Relaxed structures from a DFT study of Cr on Ga's site at the threading mixed (a+c) dislocation in GaN (P63mc)

They can include metastable forms and reference structures, such as a clean host or a free molecule. Learned potentials proposed many of the starting structures, and made any amorphous part.

The defect in the dipole's cell (CrGa335N336, charge +2, net moment 2.4 μB), relaxed in r2SCAN:
672
Lattice="19.2073 -19.3712 2.4399 18.9034 19.3712 -3.2153 0 0 10.3674" pbc="T T T"
N 16.95 12 -1.853
N 21.71 9.212 -1.774
N 23.34 11.992 -1.79
N 15.541 14.844 -1.786
N 20.174 11.981 -1.75
Ga 13.667 10.163 -1.562
N 18.774 14.758 -1.645
N 21.942 14.758 -1.629
Ga 28.038 7.447 -1.51
Ga 26.449 10.159 -1.373
N 20.648 17.536 -1.415
N 17.479 17.581 -1.404
Ga 16.892 10.114 -1.272
Ga 15.338 12.94 -1.298
Ga 24.91 7.422 -1.203
Ga 23.3 10.154 -1.178
Ga 24.941 12.912 -1.183
Ga 26.616 4.715 -1.127
Ga 18.546 7.349 -1.141
Ga 21.757 7.384 -1.085
Ga 20.118 10.127 -1.145
Ga 18.585 12.888 -1.113
Ga 21.783 12.902 -1.082
Ga 17.274 15.709 -0.952
Ga 20.334 4.612 -0.914
Ga 23.508 4.645 -0.94
Ga 20.401 15.673 -0.92
Ga 28.59 2.088 -0.788
Ga 25.455 1.913 -0.697
Ga 19.121 18.465 -0.686
Ga 35.344 0.985 -0.608
Ga 32.206 1.26 -0.587
Ga 19.14 1.824 -0.627
Ga 22.298 1.866 -0.636
Ga 30.304 -0.51 -0.467
N 32.565 4.78 -0.377
Ga 24.202 -0.886 -0.331
Ga 27.329 -0.799 -0.345
N 7.081 4.641 -0.283
Ga 12.855 0.542 -0.13
Ga 34.169 3.789 -0.106
N 10.354 4.577 -0.115
N 8.86 7.398 -0.072
Ga 26.143 -3.631 0.005
Ga 9.883 0.843 0.031
Ga 6.735 0.913 0.043
Ga 29.316 -3.503 0.124
Ga 3.575 0.921 0.059
N 10.52 10.214 0.081
N 12.117 7.33 0.212
Ga 16.791 -3.798 0.308
Ga 5.445 3.698 0.264
Ga 8.653 3.667 0.33
N 29.547 4.799 0.264
N 13.711 4.412 0.4
Ga 7.207 6.47 0.448
N 27.976 7.47 0.43
N 13.719 10.192 0.411
Ga 11.925 3.58 0.555
Ga 10.425 6.417 0.633
N 15.325 7.289 0.588
N 26.404 10.183 0.571
Ga 31.216 -6.345 0.662
N 12.205 -4.766 0.725
Ga 31.185 4.095 0.711
N 24.889 7.416 0.743
N 16.916 10.123 0.693
N 15.383 12.977 0.669
Ga 15.394 -6.588 0.825
N 26.592 4.688 0.814
N 18.563 7.33 0.823
N 20.115 10.133 0.813
N 23.277 10.166 0.772
N 18.577 12.918 0.847
N 24.896 12.946 0.766
N 10.643 -7.436 0.882
N 17.127 4.505 0.927
Ga 29.601 6.608 0.88
N 21.759 7.373 0.869
Ga 12.076 9.209 0.854
N 21.753 12.928 0.871
N 20.362 4.58 1.046
N 23.523 4.619 1.012
Ga 13.67 6.292 1.013
N 17.162 15.727 1
N 20.341 15.705 1.035
N 33.535 -1.584 1.053
Ga 28.015 9.273 1.058
Ga 13.698 12.057 1.061
N 7.551 -7.389 1.235
Ga 13.851 -4.047 1.173
N 28.653 2.009 1.162
Ga 15.275 9.175 1.188
Ga 12.276 -6.585 1.33
N 9.23 -4.667 1.269
N 19.168 1.779 1.333
N 22.334 1.831 1.322
N 25.5 1.87 1.262
Ga 26.498 6.532 1.312
Ga 24.877 9.247 1.34
N 19.06 18.497 1.265
N 35.38 1.064 1.352
N 32.252 1.337 1.351
N 16.011 1.633 1.35
Ga 28.188 3.837 1.407
Ga 16.951 6.4 1.404
Ga 18.512 9.194 1.407
Ga 16.945 11.97 1.362
Ga 23.343 11.988 1.444
Ga 10.69 -9.242 1.496
N 6.168 -4.61 1.498
Ga 33.596 -3.363 1.545
N 30.307 -0.525 1.45
Ga 20.19 6.448 1.548
Ga 23.37 6.477 1.518
Ga 21.718 9.221 1.456
Ga 20.166 11.97 1.477
Ga 15.522 14.765 1.498
N 11.202 -1.988 1.567
N 24.241 -0.926 1.623
N 27.377 -0.855 1.604
Ga 15.614 3.506 1.592
Ga 18.739 14.737 1.593
Ga 21.919 14.742 1.605
N 8.063 -1.851 1.686
N 14.759 -1.373 1.7
N 17.901 -1.06 1.716
N 21.079 -0.967 1.655
Ga 18.813 3.651 1.743
Ga 25.134 3.73 1.68
Ga 9.162 -6.508 1.779
Ga 10.832 -3.826 1.849
N 4.906 -1.833 1.766
Ga 35.215 -0.785 1.798
N 12.834 0.569 1.8
Ga 21.997 3.696 1.767
N 34.142 3.873 1.827
Ga 17.461 17.543 1.825
Ga 20.622 17.514 1.815
N 23.024 -3.712 1.932
Ga 32.113 -0.557 1.935
N 19.866 -3.752 2.011
N 26.23 -3.67 1.968
N 3.603 0.944 2.014
N 6.763 0.94 1.997
N 9.9 0.881 1.983
Ga 23.97 0.95 2.04
Ga 27.16 1.034 1.986
Ga 30.372 1.516 2.044
N 23.071 -14.724 2.124
Ga 7.77 -3.71 2.136
N 29.514 -3.552 2.078
Ga 17.673 0.828 2.101
Ga 20.807 0.909 2.073
N 19.901 -14.72 2.197
N 24.827 -11.969 2.245
N 21.616 -6.488 2.177
N 24.809 -6.458 2.153
N 16.765 -3.885 2.245
Ga 14.657 0.576 2.246
Ga 33.859 2.028 2.153
N 5.473 3.721 2.222
N 21.628 -11.98 2.267
N 23.265 -9.226 2.25
N 26.483 -9.196 2.304
N 28.051 -6.393 2.292
Ga 4.645 -3.693 2.26
Ga 29.056 -1.666 2.336
N 8.688 3.699 2.292
N 16.781 -14.658 2.392
N 18.472 -11.969 2.431
N 20.088 -9.248 2.352
N 18.468 -6.54 2.363
Ga 19.554 -1.886 2.432
Ga 22.713 -1.841 2.374
Ga 25.876 -1.788 2.365
Ga 12.878 -1.397 2.403
Ga 9.705 -1.002 2.386
N 7.232 6.489 2.408
Ga 19.618 -18.446 2.542
Ga 16.394 -2.036 2.526
Ga 3.365 -0.92 2.5
Ga 6.527 -0.929 2.455
N 11.962 3.596 2.516
N 31.059 3.747 2.523
N 16.932 -9.258 2.613
N 31.342 -6.259 2.645
N 10.464 6.432 2.599
Ga 21.479 -15.68 2.73
Ga 21.484 -4.625 2.678
Ga 24.657 -4.585 2.651
Ga 27.929 -4.489 2.749
Ga 11.565 1.699 2.711
Ga 8.387 1.82 2.725
Ga 2.061 1.854 2.744
Ga 5.22 1.854 2.715
Ga 18.34 -15.669 2.848
Ga 23.221 -12.906 2.85
N 15.331 -11.938 2.75
Ga 23.23 -7.373 2.83
N 15.335 -6.562 2.764
Ga 18.385 -4.687 2.849
N 29.542 6.536 2.819
N 12.116 9.201 2.826
Ga 20.062 -12.916 2.942
Ga 21.693 -10.154 2.931
Ga 24.869 -10.125 2.9
Ga 20.084 -7.412 2.941
Ga 26.432 -7.326 2.877
Ga 7.1 4.616 2.939
Ga 32.667 4.684 2.873
Ga 28.077 -10.112 3.022
N 13.782 -9.241 3.006
N 13.721 -3.79 2.995
N 13.733 6.3 2.991
N 27.968 9.242 2.999
N 13.714 12.074 3.038
Ga 18.549 -10.163 3.113
Ga 29.666 -7.264 3.104
Ga 10.358 4.534 3.097
Ga 8.847 7.379 3.144
Ga 16.937 -12.882 3.179
N 12.199 -11.896 3.197
Ga 16.966 -7.443 3.227
N 15.303 9.176 3.16
N 12.211 -6.527 3.27
Ga 15.319 -4.727 3.319
Ga 31.398 -4.421 3.334
N 33.194 -3.511 3.348
N 28.095 3.736 3.348
N 26.445 6.484 3.256
N 24.85 9.23 3.287
Ga 10.482 10.19 3.288
N 16.955 11.994 3.329
Ga 15.41 -10.144 3.443
N 10.633 -9.207 3.437
N 16.975 6.38 3.37
Ga 12.077 7.299 3.421
N 18.523 9.195 3.368
N 21.71 9.213 3.409
N 20.172 11.983 3.434
N 23.339 11.993 3.394
N 15.494 14.835 3.442
N 15.538 3.519 3.526
Ga 29.692 4.745 3.509
N 20.178 6.425 3.505
N 23.336 6.444 3.469
Ga 13.828 -12.8 3.594
N 25.07 3.674 3.627
Ga 13.757 4.42 3.638
Ga 13.671 10.163 3.623
N 18.738 14.766 3.551
N 21.93 14.76 3.558
Ga 13.838 -7.45 3.664
N 9.105 -6.462 3.723
N 35.137 -0.8 3.742
N 18.766 3.62 3.701
N 21.946 3.652 3.72
Ga 28.038 7.448 3.673
N 10.74 -3.74 3.789
Ga 15.293 7.29 3.799
Ga 26.448 10.16 3.811
N 20.64 17.535 3.77
N 17.466 17.569 3.778
Ga 12.262 -10.109 3.866
N 32.1 -0.573 3.863
N 27.096 0.968 3.947
Ga 16.894 10.112 3.913
Ga 15.343 12.93 3.891
Ga 12.354 -4.734 3.969
N 17.621 0.788 4.05
N 20.752 0.859 4.027
N 23.909 0.894 3.996
N 30.301 1.354 3.982
Ga 18.547 7.347 4.043
Ga 24.91 7.422 3.981
Ga 20.117 10.128 4.039
Ga 23.3 10.155 4.006
Ga 24.94 12.912 4.001
Ga 10.706 -7.42 4.126
N 7.705 -3.659 4.083
N 33.848 2.092 4.101
Ga 17.084 4.556 4.14
Ga 26.616 4.714 4.057
Ga 21.757 7.385 4.098
Ga 18.581 12.892 4.071
Ga 21.78 12.903 4.102
N 4.588 -3.652 4.211
N 14.618 0.548 4.179
Ga 23.51 4.644 4.244
Ga 17.177 15.7 4.224
N 22.664 -1.892 4.328
N 25.833 -1.847 4.32
N 28.989 -1.772 4.298
Ga 33.503 -1.682 4.316
N 12.827 -1.329 4.339
N 9.651 -0.952 4.347
Ga 20.335 4.611 4.27
Ga 20.376 15.672 4.263
N 19.502 -1.94 4.386
N 6.47 -0.884 4.411
Ga 28.594 2.087 4.397
N 19.643 -18.414 4.498
Ga 7.575 -7.389 4.476
Ga 9.254 -4.694 4.512
N 16.389 -2.115 4.476
N 3.308 -0.881 4.453
Ga 22.302 1.864 4.548
Ga 25.461 1.908 4.487
Ga 19.102 18.455 4.495
N 21.436 -4.665 4.629
N 24.633 -4.62 4.609
Ga 35.357 0.996 4.59
Ga 32.209 1.269 4.599
Ga 15.989 1.713 4.572
Ga 19.142 1.823 4.557
N 21.497 -15.657 4.683
Ga 6.158 -4.626 4.735
N 27.919 -4.543 4.729
Ga 30.317 -0.513 4.71
N 11.503 1.784 4.67
N 2.006 1.89 4.697
N 5.175 1.891 4.67
N 8.35 1.866 4.682
N 18.348 -15.63 4.797
N 23.232 -12.89 4.804
N 23.212 -7.388 4.784
N 26.442 -7.342 4.841
N 18.308 -4.742 4.793
Ga 11.152 -2.07 4.798
Ga 27.361 -0.816 4.834
N 32.566 4.783 4.808
N 20.054 -12.897 4.891
N 21.679 -10.15 4.881
N 24.877 -10.122 4.857
N 20.039 -7.43 4.888
Ga 8.029 -1.883 4.913
Ga 14.74 -1.282 4.938
Ga 17.885 -0.996 4.938
Ga 21.056 -0.927 4.881
Ga 24.215 -0.889 4.852
N 7.081 4.64 4.901
N 28.105 -10.112 4.987
Ga 4.877 -1.854 4.995
N 16.906 -12.858 5.12
N 18.512 -10.16 5.058
N 29.713 -7.287 5.077
Ga 12.855 0.541 5.054
Ga 34.171 3.794 5.078
N 10.354 4.576 5.068
N 8.859 7.394 5.11
N 16.894 -7.47 5.17
Ga 19.857 -3.712 5.243
Ga 23.001 -3.678 5.158
Ga 26.201 -3.633 5.176
Ga 9.884 0.843 5.215
Ga 3.577 0.922 5.244
Ga 6.737 0.913 5.226
Ga 18.12 -17.483 5.265
N 15.199 -4.808 5.258
N 31.297 -4.389 5.283
N 10.516 10.206 5.259
Ga 19.96 -14.747 5.432
Ga 23.109 -14.748 5.354
N 15.351 -10.161 5.384
Ga 21.617 -6.463 5.409
Ga 24.791 -6.433 5.379
Ga 29.471 -3.545 5.394
Ga 5.446 3.697 5.448
N 29.546 4.799 5.448
N 12.116 7.329 5.395
N 13.756 -12.847 5.533
Ga 21.66 -11.988 5.5
Ga 24.836 -11.977 5.471
Ga 23.27 -9.216 5.48
Ga 26.467 -9.193 5.525
Ga 28.013 -6.381 5.508
Ga 16.794 -3.798 5.491
Ga 8.654 3.666 5.513
Ga 16.86 -14.699 5.634
Ga 20.116 -9.239 5.589
N 13.761 -7.477 5.605
Ga 18.492 -6.512 5.604
N 13.712 4.412 5.584
Ga 7.206 6.468 5.631
N 27.975 7.47 5.613
N 13.714 10.192 5.597
Ga 18.525 -11.983 5.67
Ga 11.926 3.579 5.738
N 12.199 -10.137 5.805
Ga 10.425 6.415 5.816
N 15.325 7.289 5.772
N 26.403 10.184 5.755
Ga 16.98 -9.268 5.855
Ga 31.261 -6.301 5.872
N 12.205 -4.765 5.908
Ga 31.184 4.097 5.894
N 24.889 7.416 5.927
N 16.914 10.126 5.878
N 24.894 12.946 5.95
N 15.373 12.97 5.857
Ga 15.396 -11.972 5.992
Ga 15.395 -6.587 6.009
N 26.593 4.686 5.999
N 18.563 7.331 6.007
Ga 12.074 9.207 6.037
N 20.114 10.134 5.996
N 23.277 10.166 5.955
N 18.572 12.916 6.03
N 10.643 -7.435 6.066
N 17.127 4.506 6.111
Ga 29.6 6.608 6.064
N 21.758 7.373 6.052
N 21.75 12.928 6.055
Ga 13.84 -9.271 6.25
N 20.362 4.58 6.229
N 23.523 4.619 6.195
Ga 13.67 6.292 6.196
Ga 28.014 9.273 6.242
Ga 13.688 12.061 6.246
N 17.122 15.725 6.18
N 20.327 15.704 6.218
N 33.495 -1.682 6.264
N 28.655 2.004 6.348
Ga 12.268 -11.932 6.441
N 7.551 -7.388 6.419
Ga 13.852 -4.047 6.356
N 25.501 1.868 6.446
Ga 15.273 9.177 6.37
N 19.047 18.492 6.449
Ga 12.276 -6.584 6.513
N 9.228 -4.666 6.453
Ga 33.113 -3.563 6.454
N 35.365 1.022 6.546
N 32.248 1.316 6.537
N 16.011 1.634 6.534
N 19.168 1.779 6.516
N 22.334 1.831 6.505
Ga 26.498 6.531 6.496
Ga 24.877 9.247 6.524
Ga 16.938 11.976 6.548
N 30.301 -0.55 6.632
Ga 28.189 3.834 6.591
Ga 16.95 6.401 6.587
Ga 18.511 9.196 6.59
Ga 21.717 9.222 6.64
Ga 23.342 11.989 6.627
Ga 15.435 14.795 6.598
Ga 10.689 -9.241 6.68
N 6.164 -4.609 6.683
Ga 20.189 6.449 6.732
Ga 23.37 6.477 6.702
Ga 20.163 11.972 6.66
N 11.202 -1.988 6.751
N 21.079 -0.967 6.838
N 24.241 -0.927 6.807
N 27.376 -0.865 6.786
Ga 15.612 3.507 6.774
Ga 18.713 14.739 6.759
Ga 21.911 14.743 6.785
N 8.062 -1.851 6.87
N 14.759 -1.373 6.883
N 17.901 -1.059 6.9
Ga 18.812 3.651 6.927
Ga 25.134 3.73 6.863
Ga 9.162 -6.508 6.963
Ga 10.831 -3.826 7.033
N 4.903 -1.833 6.95
Ga 35.161 -0.856 6.972
N 12.834 0.568 6.983
Ga 21.997 3.696 6.95
N 34.141 3.861 7.011
Ga 17.443 17.537 6.998
Ga 20.613 17.513 6.995
N 23.023 -3.712 7.113
N 26.227 -3.676 7.139
Ga 32.11 -0.587 7.108
N 18.059 -17.45 7.217
N 19.866 -3.751 7.193
N 3.6 0.942 7.198
N 6.762 0.939 7.181
N 9.9 0.881 7.167
Ga 23.969 0.949 7.223
Ga 27.158 1.03 7.167
Ga 30.373 1.506 7.229
N 23.072 -14.724 7.308
N 24.807 -6.461 7.337
Ga 7.767 -3.71 7.32
Ga 17.673 0.828 7.284
Ga 20.806 0.909 7.257
Ga 33.856 2.012 7.332
N 19.904 -14.718 7.381
N 24.826 -11.971 7.428
N 23.264 -9.227 7.433
N 21.616 -6.488 7.36
N 16.765 -3.884 7.429
Ga 4.638 -3.692 7.444
N 29.512 -3.602 7.37
Ga 14.656 0.576 7.43
N 5.47 3.719 7.405
N 21.629 -11.98 7.45
N 20.088 -9.247 7.535
N 26.48 -9.203 7.486
N 18.468 -6.54 7.547
N 28.043 -6.409 7.474
Ga 25.869 -1.793 7.546
Ga 29.038 -1.665 7.526
N 8.687 3.698 7.476
N 16.785 -14.654 7.577
N 18.472 -11.968 7.615
Ga 19.553 -1.885 7.615
Ga 22.71 -1.841 7.556
Ga 12.878 -1.397 7.586
Ga 9.704 -1.003 7.57
Ga 6.525 -0.93 7.639
N 7.228 6.484 7.591
Ga 19.623 -18.444 7.729
Ga 16.394 -2.036 7.71
Ga 3.358 -0.922 7.683
N 11.962 3.595 7.699
N 31.06 3.742 7.705
N 16.932 -9.257 7.797
Ga 24.647 -4.588 7.831
N 10.462 6.43 7.783
Ga 21.481 -15.679 7.914
N 15.331 -11.936 7.934
N 15.335 -6.562 7.948
N 31.319 -6.272 7.852
Ga 21.482 -4.625 7.861
Ga 27.869 -4.518 7.947
Ga 11.564 1.699 7.894
Ga 8.386 1.819 7.909
Ga 2.055 1.85 7.928
Ga 5.218 1.852 7.899
Ga 18.344 -15.665 8.034
Ga 23.221 -12.907 8.034
Ga 23.227 -7.374 8.014
Ga 18.385 -4.687 8.032
N 29.542 6.534 8.002
N 12.111 9.199 8.01
Ga 20.062 -12.915 8.126
Ga 21.692 -10.154 8.115
Ga 24.866 -10.129 8.084
Ga 20.083 -7.412 8.125
Ga 26.424 -7.337 8.062
Ga 7.098 4.613 8.123
Ga 32.668 4.678 8.056
Ga 28.074 -10.118 8.204
N 13.782 -9.241 8.19
N 13.721 -3.789 8.178
N 13.733 6.299 8.175
N 27.968 9.241 8.182
N 13.702 12.085 8.219
Ga 18.549 -10.162 8.297
Ga 29.651 -7.284 8.297
Ga 10.358 4.532 8.28
Ga 8.842 7.371 8.328
N 15.3 9.18 8.343
Ga 16.938 -12.88 8.363
N 12.199 -11.896 8.381
Ga 16.966 -7.443 8.411
Cr 31.203 -4.401 8.408
N 32.999 -3.614 8.438
N 26.445 6.484 8.44
N 12.211 -6.526 8.454
Ga 15.319 -4.727 8.503
N 28.095 3.736 8.531
N 24.85 9.23 8.47
Ga 10.466 10.168 8.477
Ga 15.41 -10.143 8.627
N 10.633 -9.207 8.621
N 16.974 6.382 8.553
Ga 12.076 7.297 8.605
N 18.521 9.196 8.551
N 15.537 3.52 8.709
Ga 29.694 4.743 8.692
N 20.177 6.426 8.689
N 23.336 6.445 8.652
Ga 13.828 -12.798 8.778
Ga 13.838 -7.449 8.848
N 25.069 3.676 8.81
Ga 13.756 4.42 8.821
N 9.104 -6.462 8.907
N 35.105 -0.829 8.921
N 18.765 3.621 8.884
N 21.945 3.653 8.904
Ga 12.262 -10.108 9.049
N 10.739 -3.74 8.973
N 32.078 -0.586 9.044
Ga 15.292 7.292 8.982
N 27.087 0.974 9.127
Ga 12.353 -4.734 9.152
N 17.619 0.788 9.233
N 20.749 0.86 9.21
N 23.904 0.896 9.179
N 30.296 1.349 9.164
Ga 10.706 -7.42 9.31
N 7.703 -3.659 9.267
N 33.842 2.086 9.28
Ga 17.083 4.556 9.324
N 4.583 -3.652 9.395
N 14.617 0.548 9.363
N 22.653 -1.892 9.511
N 25.813 -1.846 9.501
N 28.95 -1.745 9.475
Ga 33.46 -1.726 9.458
N 12.826 -1.328 9.522
N 9.65 -0.952 9.53
N 19.498 -1.94 9.569
N 3.302 -0.882 9.637
N 6.467 -0.884 9.595
N 19.638 -18.421 9.683
Ga 7.574 -7.389 9.66
Ga 9.253 -4.694 9.695
N 16.387 -2.115 9.66
N 21.423 -4.667 9.812
N 24.597 -4.625 9.789
Ga 15.988 1.714 9.755
N 21.495 -15.661 9.867
Ga 6.155 -4.625 9.918
N 27.8 -4.557 9.903
N 11.502 1.785 9.854
N 2.002 1.888 9.881
N 5.173 1.891 9.854
N 8.349 1.866 9.866
N 18.343 -15.642 9.982
N 23.229 -12.893 9.987
N 24.871 -10.127 10.041
N 23.204 -7.392 9.968
N 26.425 -7.353 10.025
N 18.303 -4.743 9.977
Ga 11.151 -2.07 9.981
N 20.052 -12.902 10.075
N 21.675 -10.154 10.065
N 20.035 -7.433 10.072
N 30.899 -4.597 10.085
Ga 8.028 -1.883 10.097
Ga 14.739 -1.282 10.122
Ga 17.882 -0.995 10.122
Ga 21.05 -0.926 10.065
N 18.51 -10.163 10.242
N 28.094 -10.127 10.169
Ga 4.873 -1.854 10.178
N 16.905 -12.863 10.305
N 29.669 -7.331 10.266
Ga 22.981 -3.678 10.343
Ga 18.106 -17.502 10.445
N 16.892 -7.472 10.354
N 15.197 -4.809 10.441
Ga 19.85 -3.712 10.427
Ga 23.107 -14.751 10.538
Ga 19.956 -14.753 10.616
N 15.351 -10.163 10.568
Ga 21.612 -6.464 10.593
Ga 24.78 -6.436 10.562
N 13.757 -12.851 10.717
Ga 21.657 -11.991 10.684
Ga 24.833 -11.98 10.655
Ga 23.267 -9.219 10.664
Ga 26.461 -9.199 10.71
Ga 27.987 -6.382 10.693
Ga 16.857 -14.706 10.817
Ga 20.113 -9.241 10.773
N 13.761 -7.478 10.789
Ga 18.489 -6.513 10.788
Ga 18.523 -11.986 10.854
N 12.199 -10.138 10.989
Ga 16.979 -9.269 11.039
Ga 15.396 -11.975 11.176
Ga 13.84 -9.272 11.434
Ga 12.268 -11.934 11.624
N 18.051 -17.458 12.397
